Relaxed surfaces of AlMg3Rh4 (Im-3m)

Miller indices refer to the conventional cell with roughly a = 6.1 Å. A slab's termination, or an adsorbate's site, needn't be the most stable one. Unless it was free, the lattice is the bulk crystal's, which may come from another functional.

A (110) slab (3 Al, 9 Mg and 12 Rh atoms), relaxed in r2SCAN with the first 8 atoms held:
24
Lattice="5.2879 0 0 -1.7626 4.9855 0 0 0 25.1338" pbc="T T F"
Mg 0 0 11.488
Rh 2.644 0 11.488
Rh -0.881 2.493 11.488
Al 1.763 2.493 11.488
Rh 0.881 1.246 13.646
Mg 3.525 1.246 13.646
Mg 0 3.739 13.646
Rh 2.644 3.739 13.646
Mg 1.763 2.493 7.035
Rh 2.644 0 7.215
Rh -0.881 2.493 7.215
Al 0 0 7.316
Mg 3.53 1.243 9.334
Rh 0.897 1.269 9.333
Mg -0.004 3.742 9.334
Rh 2.628 3.716 9.333
Al 0 0 15.681
Mg 1.763 2.493 15.796
Rh 2.644 0 15.854
Rh -0.881 2.493 15.854
Rh 0.759 1.073 17.791
Rh 2.767 3.913 17.791
Mg 3.372 1.354 18.117
Mg 0.153 3.631 18.117

A (100) slab (4 Al, 12 Mg and 16 Rh atoms), relaxed in r2SCAN with the first 16 atoms held:
32
Lattice="6.1059 0 0 0 6.1059 0 0 0 25.0253" pbc="T T F"
Mg 0 0 10.223
Mg 3.053 0 10.223
Mg 0 3.053 10.223
Al 3.053 3.053 10.223
Rh 1.526 1.526 11.749
Rh 4.579 1.526 11.749
Rh 1.526 4.579 11.749
Rh 4.579 4.579 11.749
Al 0 0 13.276
Mg 3.053 0 13.276
Mg 0 3.053 13.276
Mg 3.053 3.053 13.276
Rh 1.526 1.526 14.802
Rh 4.579 1.526 14.802
Rh 1.526 4.579 14.802
Rh 4.579 4.579 14.802
Mg 3.053 0 7.169
Mg 0 3.053 7.169
Mg 3.053 3.053 7.153
Al 0 0 7.518
Rh 1.547 1.547 8.629
Rh 4.558 1.547 8.629
Rh 1.547 4.558 8.629
Rh 4.558 4.558 8.629
Al 3.053 3.053 16.17
Mg 3.053 0 16.302
Mg 0 3.053 16.302
Mg 0 0 16.49
Rh 1.689 1.689 17.729
Rh 4.417 1.689 17.729
Rh 1.689 4.417 17.729
Rh 4.417 4.417 17.729

A (310) slab (6 Al, 18 Mg and 24 Rh atoms), relaxed in r2SCAN with the first 16 atoms held:
48
Lattice="6.1059 0 0 -3.053 9.6543 0 0 0 24.9597" pbc="T T F"
Rh 1.526 0 11.032
Rh 4.579 0 11.032
Mg 0 4.827 11.032
Mg 3.053 4.827 11.032
Rh 1.526 2.896 11.997
Rh 4.579 2.896 11.997
Mg 0 7.723 11.997
Al 3.053 7.723 11.997
Mg 0 0.965 12.963
Mg 3.053 0.965 12.963
Rh -1.526 5.793 12.963
Rh 1.526 5.793 12.963
Al 0 3.862 13.928
Mg 3.053 3.862 13.928
Rh -1.526 8.689 13.928
Rh 1.526 8.689 13.928
Mg 0 2.754 7.207
Mg 3.053 2.789 7.177
Rh -1.387 7.711 7.345
Rh 1.387 7.711 7.345
Mg 3.053 5.81 8.004
Rh 1.598 0.918 8.194
Rh 4.508 0.918 8.194
Al 0 5.835 8.293
Rh 1.529 3.883 9.005
Rh 4.577 3.883 9.005
Mg 3.053 8.689 9.083
Mg 0 8.67 9.217
Mg 0 1.941 10.039
Al 3.053 1.942 10.056
Rh -1.563 6.746 10.074
Rh 1.563 6.746 10.074
Rh 1.515 1.979 14.936
Rh 4.59 1.979 14.936
Mg 0 6.75 14.921
Mg 3.053 6.767 14.862
Al 3.053 0.031 15.681
Mg 0 0.014 15.799
Rh -1.49 4.794 15.945
Rh 1.49 4.794 15.945
Rh -1.494 7.814 16.835
Rh 1.494 7.814 16.835
Mg 3.053 2.926 16.938
Mg 0 2.776 16.992
Al 3.053 6.021 17.423
Rh 1.7 0.731 17.587
Rh 4.406 0.731 17.587
Mg 0 5.903 17.806

A (211) slab (5 Al, 15 Mg and 20 Rh atoms), relaxed in r2SCAN with the first 16 atoms held:
40
Lattice="5.2879 0 0 0 8.6351 0 0 0 25.5573" pbc="T T F"
Mg 0 0 10.909
Rh 2.644 0 10.909
Al 0 4.318 10.909
Rh 2.644 4.318 10.909
Rh 0.881 2.159 12.155
Mg 3.525 2.159 12.155
Rh 0.881 6.476 12.155
Mg 3.525 6.476 12.155
Al 1.763 0 13.402
Rh 4.407 0 13.402
Mg 1.763 4.318 13.402
Rh 4.407 4.318 13.402
Mg 0 2.159 14.648
Rh 2.644 2.159 14.648
Mg 0 6.476 14.648
Rh 2.644 6.476 14.648
Mg 0.048 2.157 7.119
Mg 0.048 6.478 7.119
Rh 2.704 1.879 7.312
Rh 2.704 6.756 7.312
Mg 3.436 4.318 8.244
Rh 0.906 0 8.389
Rh 0.816 4.318 8.461
Al 3.639 0 8.572
Rh 4.412 2.207 9.646
Rh 4.412 6.428 9.646
Mg 1.756 2.168 9.681
Mg 1.756 6.467 9.681
Rh 0.899 0 15.84
Al 3.546 4.318 15.801
Mg 3.529 0 15.872
Rh 0.867 4.318 15.934
Mg 1.74 2.137 17.172
Rh 4.388 2.187 17.192
Rh 4.388 6.448 17.192
Mg 1.74 6.498 17.172
Al 5.23 0 18.128
Rh 2.857 4.318 18.122
Rh 2.649 0 18.304
Mg 0.169 4.318 18.492
